Relaxed point defects in BeCN2 (I-42d)

Each is one defect in a periodic cell, named by the atoms that it adds and removes. Nearby atoms may have rearranged, and its site needn't be the most stable one. Unless it was free, the lattice is the bulk crystal's, which may come from another functional.

One interstitial Cu atom (Be32C32CuN64, charge +2, atomic moments summing to 0.9 μB), loosely relaxed in r2SCAN:
129
Lattice="0 -7.4949 -6.9507 -7.4949 0 -6.9507 7.4949 0 -6.9507" pbc="T T T"
N -0.924 -6.717 -18.278
C 0.016 -7.487 -17.408
N 0.77 -6.557 -16.537
N -2.98 -6.532 -16.527
N -0.766 -4.687 -16.538
Be -1.868 -7.489 -15.664
Be 1.869 -7.488 -15.664
C 0.001 -5.622 -15.67
N -4.679 -6.394 -14.795
N -0.937 -6.397 -14.808
N 2.804 -6.377 -14.797
N -2.801 -4.867 -14.798
N 0.94 -4.848 -14.809
N -0.893 -2.651 -14.815
Be -3.75 -7.486 -13.905
Be -0.025 -7.482 -13.925
Be 3.736 -7.445 -13.941
C -1.859 -5.64 -13.925
C 1.861 -5.604 -13.925
Be -3.733 -3.799 -13.941
Be 0.028 -3.762 -13.925
C -1.79 -1.909 -13.948
N -6.383 -6.563 -13.055
N -2.635 -6.565 -13.057
N 4.861 -6.558 -13.054
N 1.057 -6.508 -13.054
N -4.858 -4.686 -13.054
N -1.054 -4.736 -13.054
N 2.638 -4.68 -13.057
N -2.472 -2.96 -13.133
N 1.114 -2.813 -13.051
N -1.077 -0.952 -13.048
C 5.661 -7.478 -12.204
C 1.799 -7.436 -12.19
Be -3.746 -5.648 -12.193
Be 0.001 -5.622 -12.154
Be 3.75 -5.596 -12.193
C -1.798 -3.808 -12.19
C 1.88 -3.747 -12.175
Be 0.033 -1.88 -12.178
N -4.677 -6.734 -11.315
N -0.946 -6.728 -11.303
N 2.798 -6.686 -11.322
N -2.795 -4.559 -11.321
N -6.567 -4.526 -11.326
N 0.948 -4.517 -11.302
N 4.68 -4.51 -11.313
N -4.722 -3.043 -11.274
N -0.911 -3.003 -11.315
N 2.814 -2.977 -11.309
N 0.948 -0.771 -11.311
N -2.771 -0.706 -11.273
Be -3.746 -1.875 -10.666
C 3.75 -7.372 -10.452
Be -5.629 -5.642 -10.456
Be 5.632 -5.602 -10.456
C -3.747 -3.871 -10.453
C -0.022 -7.488 -10.434
Be -1.864 -5.646 -10.423
Be 1.867 -5.599 -10.423
C 0.024 -3.755 -10.434
C 3.745 -3.741 -10.436
Be -1.736 -1.877 -10.441
Be 1.882 -1.876 -10.435
N -2.976 -6.571 -9.56
N 0.761 -6.558 -9.571
N -4.511 -4.712 -9.578
N -0.758 -4.686 -9.571
N 2.978 -4.673 -9.561
N -6.736 -2.821 -9.583
N -2.971 -2.809 -9.597
N 0.772 -2.81 -9.566
N 4.516 -2.81 -9.563
N -4.521 -0.94 -9.597
N -0.756 -0.928 -9.584
N 2.983 -0.939 -9.563
Be 1.848 -7.477 -8.697
C -3.746 -5.634 -8.703
C 0.001 -5.622 -8.698
C 3.748 -5.61 -8.704
Be -5.624 -3.755 -8.713
Be -1.845 -3.766 -8.697
Be 5.629 -3.756 -8.713
Be 1.872 -3.745 -8.689
C -0.009 -1.872 -8.713
C 3.748 -1.875 -8.702
C -3.747 -1.875 -8.611
N 0.896 -1.098 -7.866
N -0.935 -6.39 -7.831
N -2.813 -4.85 -7.845
N 0.937 -4.854 -7.832
N -4.679 -2.647 -7.831
N -0.947 -2.642 -7.846
N 2.805 -2.624 -7.806
N -6.545 -1.107 -7.847
N -2.814 -1.102 -7.833
N 4.692 -1.126 -7.808
Be 0.015 -7.494 -6.97
C -1.869 -5.614 -6.972
C 1.871 -5.629 -6.972
Be -3.742 -3.758 -6.954
Be -0.012 -3.75 -6.97
C -5.622 -1.872 -6.958
C -1.871 -1.875 -6.958
C 1.793 -1.839 -6.997
N 2.476 -0.789 -6.181
N -1.108 -4.681 -6.103
N -2.643 -2.808 -6.101
N 1.081 -2.796 -6.098
N -4.849 -0.941 -6.101
N -1.11 -0.936 -6.1
Cu 3.749 -1.874 -5.666
C 1.837 -3.766 -5.253
Be 0.002 -5.621 -5.246
C -1.878 -3.745 -5.231
Be -3.746 -1.874 -5.222
Be -0.03 -1.869 -5.227
C -5.615 -0.005 -5.231
C -1.878 -0.004 -5.224
N -0.946 -2.979 -4.361
N -2.812 -0.772 -4.358
N 0.913 -0.746 -4.364
C -0.014 -3.756 -3.506
Be -1.879 -1.873 -3.484
Be 1.738 -1.871 -3.49
C -3.744 -0.007 -3.485
N -0.77 -0.939 -2.616
C 0.01 -1.877 -1.762
Be -1.87 -0.004 -1.738
